Relaxed structures from a DFT study of the aqueous equilibrium C7H6O2 ⇌ C7H5O2⁻ + H⁺; ligand, in any protonation state: benzoate

They can include metastable forms and fragments. Learned potentials proposed many of the starting structures.

A dissolved species (7 C, 6 H and 2 O atoms, singlet), relaxed in B3LYP-D4 in a continuum of water:
15
pbc="F F F"
O -1.851 -2.032 0.887
C -0.581 -1.963 0.467
C -0.133 -0.589 0.126
C -0.99 0.519 0.253
C -0.53 1.795 -0.076
C 0.781 1.973 -0.533
C 1.636 0.871 -0.661
C 1.182 -0.405 -0.332
O 0.124 -2.959 0.382
H -2.011 0.383 0.609
H -1.197 2.654 0.024
H 1.138 2.973 -0.79
H 2.66 1.01 -1.017
H 1.844 -1.268 -0.43
H -2.071 -2.961 1.091

A dissolved species with 12 outer waters (7 C, 30 H and 14 O atoms, singlet), relaxed in B3LYP-D4 in a continuum of water:
51
pbc="F F F"
O -0.591 0.765 1.784
C 0.714 0.868 1.677
C 1.205 2.199 1.232
C 0.31 3.235 0.915
C 0.798 4.479 0.512
C 2.179 4.696 0.425
C 3.074 3.663 0.733
C 2.589 2.417 1.134
O 1.485 -0.07 1.917
H -0.765 3.067 0.985
H 0.1 5.283 0.268
H 2.559 5.672 0.114
H 4.15 3.831 0.662
H 3.28 1.61 1.379
H -0.913 -0.192 2.017
O -1.352 -2.285 -0.393
H -1.304 -1.346 -0.701
H -0.441 -2.66 -0.53
O 1.208 0.471 -2.273
H 0.31 0.512 -1.872
H 1.502 1.405 -2.367
O -1.28 0.378 -1.081
H -1.307 0.79 -0.201
H -2.113 0.646 -1.548
O 2.153 3.07 -2.598
H 1.493 3.652 -3.007
H 2.324 3.472 -1.731
O 2.697 -1.003 -0.535
H 2.44 -0.675 0.347
H 2.191 -0.426 -1.164
O 1.153 -3.3 -0.696
H 1.743 -2.508 -0.65
H 1.34 -3.799 0.133
O -1.508 -1.58 2.236
H -1.49 -1.944 1.313
H -0.778 -2.041 2.707
O -3.537 0.947 -2.462
H -4.055 1.696 -2.131
H -4.131 0.157 -2.367
O -3.341 -3.375 -1.882
H -2.596 -3.032 -1.321
H -3.718 -4.113 -1.379
O -5.078 -1.3 -2.244
H -5.662 -1.268 -1.471
H -4.478 -2.073 -2.081
O 0.941 -2.405 3.241
H 1.203 -2.328 4.171
H 1.199 -1.552 2.813
O 1.663 -4.582 1.727
H 1.019 -5.282 1.911
H 1.416 -3.842 2.332

A dissolved species with 12 outer waters (7 C, 30 H and 14 O atoms, singlet), relaxed in B3LYP-D4 in a continuum of water:
51
pbc="F F F"
O 0.13 2.617 1.101
C 1.411 2.324 1.201
C 2.293 3.491 1.485
C 1.768 4.787 1.632
C 2.62 5.859 1.901
C 3.998 5.647 2.024
C 4.525 4.358 1.879
C 3.677 3.284 1.61
O 1.855 1.182 1.072
H 0.695 4.953 1.537
H 2.208 6.865 2.014
H 4.663 6.488 2.234
H 5.6 4.192 1.975
H 4.082 2.277 1.496
H -0.466 1.807 0.925
O -2.999 -3.08 1.089
H -3.205 -3.922 1.523
H -3.833 -2.538 1.137
O -0.993 -1.484 2.181
H -0.227 -1.593 1.572
H -1.676 -2.109 1.845
O 2.259 -3.136 -1.432
H 1.504 -3.762 -1.546
H 1.919 -2.465 -0.794
O -5.198 -1.514 1.111
H -4.904 -0.569 1.036
H -5.702 -1.558 1.938
O -1.587 0.725 0.678
H -1.429 -0.018 1.319
H -1.425 0.304 -0.202
O 0.993 -1.316 0.217
H 0.302 -1.104 -0.458
H 1.315 -0.435 0.509
O -4.308 1.056 0.882
H -3.326 0.989 0.777
H -4.621 1.484 0.071
O -2.143 -3.21 -1.483
H -2.892 -3.43 -2.057
H -2.502 -3.218 -0.557
O -1.006 -0.7 -1.576
H -0.585 -0.508 -2.45
H -1.461 -1.571 -1.657
O 2.43 -1.852 -3.813
H 3.283 -1.393 -3.831
H 2.403 -2.319 -2.934
O 0.081 -4.808 -1.814
H 0.025 -5.527 -1.167
H -0.741 -4.277 -1.677
O 0.302 -0.151 -3.903
H -0.193 -0.361 -4.709
H 1.083 -0.762 -3.91

A dissolved species with 12 outer waters (7 C, 30 H and 14 O atoms, singlet), relaxed in B3LYP-D4 in a continuum of water:
51
pbc="F F F"
O 0.857 1.629 0.667
C 1.835 2.018 -0.124
C 2.304 3.413 0.099
C 1.702 4.241 1.062
C 2.164 5.545 1.249
C 3.227 6.029 0.478
C 3.83 5.208 -0.483
C 3.37 3.905 -0.672
O 2.327 1.283 -0.985
H 0.873 3.864 1.663
H 1.694 6.186 1.998
H 3.587 7.051 0.626
H 4.659 5.586 -1.085
H 3.835 3.259 -1.419
H 0.529 0.687 0.443
O -2.078 0.543 4.224
H -1.683 -0.146 4.782
H -1.451 1.283 4.274
O 3.571 -1.154 -0.511
H 4.225 -0.972 0.181
H 3.112 -0.297 -0.659
O 0.539 -3.153 -2.484
H 0.935 -3.126 -1.586
H -0.05 -2.365 -2.508
O -1.246 -5.177 -2.157
H -0.799 -6.027 -2.291
H -0.564 -4.487 -2.374
O -2.496 -0.303 1.616
H -1.615 -0.445 1.196
H -2.321 -0.012 2.54
O -1.297 -4.262 0.449
H -0.532 -3.664 0.433
H -1.304 -4.668 -0.452
O 1.555 -2.818 0.131
H 2.367 -2.268 -0.037
H 1.804 -3.472 0.802
O -0.173 -0.681 0.198
H -0.498 -0.728 -0.738
H 0.407 -1.47 0.309
O -3.74 -1.203 -1.737
H -3.89 -0.327 -1.311
H -3.71 -1.822 -0.966
O -1.131 -0.934 -2.335
H -1.029 -0.181 -2.935
H -2.112 -1.042 -2.186
O -3.865 1.163 -0.248
H -3.405 0.715 0.506
H -4.74 1.398 0.094
O -3.563 -2.672 0.609
H -3.251 -1.878 1.098
H -2.767 -3.254 0.557

A dissolved species (7 C, 5 H and 2 O atoms, charge -1, singlet), relaxed in B3LYP-D4 in a continuum of water:
14
pbc="F F F"
O -2.666 1.73 -0.294
C -1.93 0.999 -1.017
C -0.706 0.365 -0.372
C -0.413 0.592 0.983
C 0.711 0.011 1.576
C 1.559 -0.807 0.822
C 1.276 -1.04 -0.529
C 0.152 -0.457 -1.12
O -2.142 0.76 -2.24
H -1.073 1.23 1.573
H 0.926 0.197 2.632
H 2.438 -1.262 1.285
H 1.935 -1.678 -1.124
H -0.067 -0.64 -2.174

A dissolved species with 12 outer waters (7 C, 29 H and 14 O atoms, charge -1, singlet), relaxed in B3LYP-D4 in a continuum of water:
50
pbc="F F F"
O 0.15 1.416 2.244
C 0.819 0.398 1.935
C 1.914 -0.057 2.866
C 2.28 0.735 3.967
C 3.293 0.32 4.833
C 3.949 -0.897 4.612
C 3.588 -1.695 3.521
C 2.578 -1.276 2.651
O 0.625 -0.275 0.867
H 1.767 1.682 4.139
H 3.573 0.946 5.684
H 4.741 -1.224 5.291
H 4.094 -2.648 3.347
H 2.297 -1.901 1.803
O -2.197 2.248 1.174
H -2.815 1.53 1.441
H -1.312 1.938 1.508
O -0.643 -2.891 -1.659
H 0.293 -2.635 -1.478
H -1.153 -2.263 -1.095
O -1.82 -0.903 -0.106
H -0.956 -0.643 0.308
H -1.984 -0.178 -0.742
O 0.779 1.423 -1.359
H 1.281 0.904 -2.027
H 0.735 0.836 -0.571
O 1.886 -1.933 -0.985
H 1.552 -1.351 -0.266
H 2.064 -1.327 -1.738
O -3.645 -0.071 1.777
H -3.051 -0.489 1.104
H -4.536 -0.138 1.402
O -3.286 0.13 -3.339
H -2.85 0.696 -2.656
H -4.052 -0.258 -2.89
O -1.499 -1.869 -4.074
H -2.137 -1.167 -3.803
H -1.171 -2.258 -3.226
O -1.931 1.674 -1.539
H -2.102 1.954 -0.608
H -0.945 1.606 -1.592
O -2.884 4.649 2.311
H -3.079 5.24 1.568
H -2.639 3.789 1.889
O 2.2 -0.172 -3.133
H 1.68 -0.393 -3.952
H 3.067 0.134 -3.439
O 0.64 -0.744 -5.262
H -0.162 -1.172 -4.851
H 1.009 -1.415 -5.857

A dissolved species with 12 outer waters (7 C, 29 H and 14 O atoms, charge -1, singlet), relaxed in B3LYP-D4 in a continuum of water:
50
pbc="F F F"
O 0.991 0.29 0.281
C 1.152 -0.964 0.287
C 2.56 -1.506 0.293
C 3.658 -0.637 0.188
C 4.96 -1.141 0.187
C 5.179 -2.52 0.292
C 4.09 -3.392 0.397
C 2.787 -2.888 0.396
O 0.194 -1.792 0.285
H 3.489 0.437 0.103
H 5.808 -0.457 0.102
H 6.198 -2.914 0.292
H 4.256 -4.469 0.481
H 1.938 -3.568 0.481
O 1.09 3.987 -0.915
H 0.746 4.845 -0.626
H 1.484 3.58 -0.1
O -0.266 -3.542 -1.793
H -0.386 -2.883 -2.517
H 0.007 -2.991 -1.023
O -2.439 -1.34 0.013
H -2.724 -2.248 -0.241
H -1.457 -1.424 0.154
O -2.169 2.5 1.44
H -2.65 1.667 1.672
H -1.721 2.311 0.576
O -0.637 -1.555 -3.7
H -1.115 -1.834 -4.496
H -1.247 -0.917 -3.243
O -2.286 0.125 -2.323
H -2.438 -0.422 -1.514
H -1.758 0.878 -1.974
O -0.056 3.085 3.069
H -0.853 2.881 2.515
H -0.158 4.015 3.322
O -2.832 -3.949 -0.908
H -3.427 -4.002 -1.671
H -1.921 -3.887 -1.296
O -3.89 4.628 1.175
H -3.776 5.148 1.984
H -3.271 3.864 1.281
O 2.026 2.625 1.275
H 1.785 1.728 0.944
H 1.332 2.821 1.948
O -0.801 1.936 -0.864
H -0.197 1.261 -0.459
H -0.219 2.716 -1.013
O -3.464 0.145 2.035
H -4.42 0.225 1.903
H -3.152 -0.454 1.307

A dissolved species with 12 outer waters (7 C, 29 H and 14 O atoms, charge -1, singlet), relaxed in B3LYP-D4 in a continuum of water:
50
pbc="F F F"
O 0.913 0.227 1.103
C 1.705 -0.506 0.437
C 3.1 -0.718 0.966
C 3.523 -0.068 2.137
C 4.815 -0.266 2.628
C 5.699 -1.115 1.952
C 5.285 -1.765 0.783
C 3.993 -1.567 0.293
O 1.382 -1.072 -0.647
H 2.834 0.596 2.661
H 5.135 0.244 3.54
H 6.71 -1.27 2.336
H 5.973 -2.429 0.253
H 3.667 -2.074 -0.617
O -2.706 2.509 1.906
H -3.526 2.583 1.364
H -2.73 1.601 2.285
O -0.651 2.233 0.078
H -0.115 1.477 0.417
H -1.379 2.348 0.737
O 1.757 -0.813 -3.385
H 1.769 -0.849 -2.403
H 1.072 -1.48 -3.625
O -1.739 1.269 -2.207
H -1.058 1.368 -2.915
H -1.339 1.676 -1.394
O -2.575 -0.107 2.852
H -1.641 -0.208 3.178
H -3.141 -0.368 3.595
O -4.287 0.545 -1.287
H -3.456 0.811 -1.735
H -3.993 -0.14 -0.638
O -3.243 -1.37 0.438
H -2.964 -0.949 1.281
H -2.431 -1.425 -0.12
O -0.444 -2.496 -3.777
H -0.795 -2.157 -2.914
H -0.297 -3.443 -3.635
O 0.274 1.385 -4.094
H 0.824 2.179 -4.014
H 0.866 0.633 -3.831
O -4.974 2.64 0.305
H -4.982 3.439 -0.243
H -4.753 1.9 -0.322
O -1.189 -1.324 -1.411
H -0.266 -1.212 -1.058
H -1.428 -0.42 -1.734
O 0.035 -0.327 3.579
H 0.461 -0.099 2.712
H 0.312 0.372 4.189
